Relaxed surfaces of Pt3GeAlSi (P21/c)

Miller indices refer to the conventional cell with roughly a = 11.0 Å, b = 5.6 Å, c = 7.2 Å, beta = 121.0°. A slab's termination, or an adsorbate's site, needn't be the most stable one. Unless it was free, the lattice is the bulk crystal's, which may come from another functional.

A (100) slab (8 Al, 8 Ge, 24 Pt and 8 Si atoms), relaxed in r2SCAN:
48
Lattice="5.6233 0 0 0 7.1191 0 0 0 31.9421" pbc="T T F"
Ge 4.628 2.504 7.22
Ge 3.807 6.063 7.22
Pt 0.009 0.391 8.24
Pt 2.802 3.95 8.24
Pt 2.874 1.009 8.402
Pt 5.561 4.569 8.402
Al 1.004 2.473 9.146
Al 1.808 6.032 9.146
Si 4.524 0.797 10.282
Si 3.91 4.356 10.282
Pt 2.82 2.31 11.133
Pt 5.615 5.87 11.133
Pt 0.017 2.833 11.466
Pt 2.795 6.392 11.466
Si 1.024 0.748 12.308
Si 1.788 4.307 12.308
Al 3.829 2.537 13.373
Al 4.606 6.097 13.373
Pt 2.779 0.433 14.192
Pt 0.033 3.993 14.192
Pt 5.611 1.035 14.522
Pt 2.824 4.594 14.522
Ge 1.797 2.484 15.46
Ge 1.015 6.044 15.46
Ge 3.827 0.704 16.482
Ge 4.608 4.263 16.482
Pt 0.012 2.153 17.42
Pt 2.799 5.713 17.42
Pt 2.845 2.755 17.75
Pt 5.59 6.314 17.75
Al 1.795 0.651 18.569
Al 1.017 4.21 18.569
Si 4.599 2.44 19.634
Si 3.835 5.999 19.634
Pt 5.606 0.355 20.476
Pt 2.829 3.914 20.476
Pt 2.804 0.878 20.809
Pt 0.008 4.437 20.809
Si 1.099 2.391 21.661
Si 1.713 5.95 21.661
Al 4.619 0.715 22.796
Al 3.815 4.274 22.796
Pt 2.749 2.179 23.54
Pt 0.063 5.738 23.54
Pt 5.614 2.797 23.703
Pt 2.821 6.357 23.703
Ge 0.996 0.684 24.722
Ge 1.816 4.244 24.722

A (30-2) slab (16 Al, 16 Ge, 48 Pt and 16 Si atoms), relaxed in r2SCAN:
96
Lattice="5.6233 0 0 0 21.3699 0 0 0 25.6493" pbc="T T F"
Ge 3.841 9.097 7.012
Ge 4.594 19.782 7.012
Al 3.818 1.92 7.42
Al 4.617 12.605 7.42
Si 4.604 5.44 7.456
Si 3.831 16.125 7.456
Pt 5.62 7.561 8.023
Pt 2.815 18.246 8.023
Pt 0.064 0.506 8.073
Pt 2.747 11.191 8.073
Pt 2.799 3.986 8.225
Pt 2.864 6.896 8.192
Pt 0.013 14.671 8.225
Pt 5.571 17.581 8.192
Pt 5.577 10.526 8.263
Pt 2.858 21.211 8.263
Pt 5.573 3.423 8.386
Pt 2.861 14.108 8.386
Ge 1.826 9.015 8.976
Ge 0.985 19.699 8.976
Si 1.746 1.925 9.079
Al 1.036 5.544 9.141
Si 1.066 12.61 9.079
Al 1.776 16.228 9.141
Al 4.565 0.107 10.2
Ge 4.531 7.292 10.234
Al 3.87 10.792 10.2
Ge 3.904 17.977 10.234
Si 3.851 3.658 10.343
Si 4.584 14.343 10.343
Pt 2.789 5.721 11.102
Pt 0.023 16.406 11.102
Pt 5.573 2.185 11.226
Pt 0.039 9.379 11.156
Pt 2.862 12.87 11.226
Pt 2.772 20.064 11.156
Pt 2.761 1.609 11.313
Pt 0.051 12.294 11.313
Pt 5.585 5.132 11.39
Pt 2.804 8.796 11.389
Pt 2.85 15.817 11.39
Pt 0.008 19.481 11.389
Si 1.021 0.163 12.227
Si 1.79 10.848 12.227
Al 1.769 3.691 12.307
Ge 1.02 7.26 12.256
Al 1.042 14.376 12.307
Ge 1.792 17.945 12.256
Al 4.581 9.095 13.343
Al 3.854 19.78 13.343
Si 4.602 1.938 13.422
Ge 3.831 5.526 13.393
Si 3.833 12.623 13.422
Ge 4.604 16.211 13.393
Pt 2.863 0.492 14.337
Pt 5.615 3.99 14.26
Pt 2.773 7.654 14.26
Pt 5.572 11.177 14.337
Pt 2.82 14.674 14.26
Pt 0.038 18.339 14.26
Pt 2.761 10.601 14.423
Pt 0.051 21.286 14.423
Pt 2.851 3.407 14.493
Pt 5.6 7.065 14.547
Pt 5.584 14.092 14.493
Pt 2.835 17.75 14.547
Si 1.039 9.128 15.306
Si 1.772 19.813 15.306
Al 1.058 1.994 15.449
Ge 1.719 5.494 15.415
Al 1.753 12.679 15.449
Ge 1.092 16.179 15.415
Al 3.847 7.242 16.508
Al 4.587 17.927 16.508
Si 3.877 0.176 16.57
Si 4.557 10.861 16.57
Ge 4.638 3.771 16.674
Ge 3.797 14.456 16.674
Pt 2.762 9.363 17.264
Pt 0.05 20.048 17.264
Pt 2.765 2.26 17.387
Pt 5.611 8.8 17.424
Pt 0.046 12.945 17.387
Pt 2.824 19.485 17.424
Pt 0.052 5.89 17.458
Pt 2.759 16.575 17.458
Pt 5.559 1.595 17.576
Pt 2.808 5.225 17.626
Pt 2.876 12.28 17.576
Pt 0.003 15.91 17.626
Al 1.805 0.181 18.229
Si 1.792 7.346 18.193
Al 1.007 10.866 18.229
Si 1.02 18.031 18.193
Ge 1.029 3.689 18.638
Ge 1.783 14.374 18.638

A (001) slab (8 Al, 8 Ge, 24 Pt and 8 Si atoms), relaxed in r2SCAN:
48
Lattice="5.6233 0 0 0 10.8692 0 0 0 25.5153" pbc="T T F"
Ge 1.298 2.677 6.939
Al 0.965 9.991 7.435
Si 1.097 6.342 7.521
Pt 2.733 4.636 7.831
Pt 2.782 0.735 7.9
Pt 2.768 8.242 8.088
Pt 5.59 1.13 8.307
Pt 5.598 4.4 8.309
Pt 0.008 8.115 8.596
Ge 3.787 2.734 9.073
Al 3.924 6.306 9.127
Si 4.045 9.993 9.082
Al 1.725 0.909 10.121
Ge 1.709 4.455 10.189
Si 1.786 8.166 10.289
Pt 5.603 2.641 10.914
Pt 0.046 6.376 10.894
Pt 5.612 9.993 10.918
Pt 2.825 2.613 11.546
Pt 2.828 6.353 11.516
Pt 2.79 9.991 11.544
Ge 4.566 4.534 12.225
Si 4.582 0.885 12.268
Al 4.577 8.152 12.256
Si 1.042 9.972 13.247
Al 1.047 2.705 13.26
Ge 1.057 6.322 13.29
Pt 2.833 0.866 13.971
Pt 2.795 4.503 14
Pt 2.798 8.243 13.969
Pt 0.011 0.864 14.598
Pt 5.578 4.481 14.622
Pt 0.021 8.216 14.602
Si 3.837 2.69 15.226
Ge 3.914 6.402 15.327
Al 3.898 9.947 15.394
Si 1.578 0.863 16.433
Al 1.699 4.551 16.388
Ge 1.836 8.122 16.442
Pt 5.615 2.741 16.919
Pt 0.025 6.457 17.207
Pt 0.033 9.726 17.208
Pt 2.855 2.614 17.427
Pt 2.841 10.122 17.615
Pt 2.89 6.221 17.684
Si 4.526 4.514 17.994
Al 4.659 0.866 18.081
Ge 4.325 8.179 18.577

A (20-1) slab (8 Al, 8 Ge, 24 Pt and 8 Si atoms), relaxed in r2SCAN:
48
Lattice="5.6233 0 0 0 12.7877 0 0 0 24.9286" pbc="T T F"
Al 3.877 6.083 7.442
Pt 0.121 4.539 7.832
Ge 0.97 2.231 7.976
Pt 2.865 3.972 7.969
Si 4.595 9.489 8.333
Ge 3.77 0.347 8.692
Pt 2.795 7.894 8.727
Pt 5.566 7.342 8.828
Si 1.739 5.71 9.165
Pt 2.853 10.783 9.344
Pt 5.615 11.414 9.347
Al 4.599 3.678 9.754
Al 1.06 9.233 10.001
Pt 5.605 1.437 10.262
Pt 2.752 2.114 10.284
Si 3.838 7.085 10.716
Ge 1.805 12.565 10.739
Pt 5.596 5.476 11.212
Pt 2.782 4.898 11.271
Ge 4.537 10.646 11.453
Si 0.998 3.229 11.645
Pt 2.798 8.918 11.936
Pt 5.582 8.301 12.065
Al 3.88 1.238 12.262
Al 1.743 6.7 12.666
Pt 0.041 12.424 12.864
Pt 2.825 11.807 12.992
Si 4.626 4.708 13.284
Ge 1.086 10.079 13.475
Pt 0.027 2.461 13.717
Pt 2.842 3.039 13.658
Si 1.786 0.852 14.212
Ge 3.818 8.16 14.19
Pt 2.872 5.823 14.644
Pt 0.019 6.5 14.667
Al 4.563 11.492 14.927
Al 1.024 4.259 15.174
Pt 0.009 9.311 15.581
Pt 2.77 9.942 15.585
Si 3.884 2.228 15.763
Pt 0.057 0.595 16.1
Pt 2.828 0.043 16.201
Ge 1.853 7.59 16.237
Si 1.029 11.236 16.596
Pt 2.759 3.966 16.959
Ge 4.653 5.706 16.952
Pt 5.502 3.398 17.097
Al 1.746 1.854 17.487
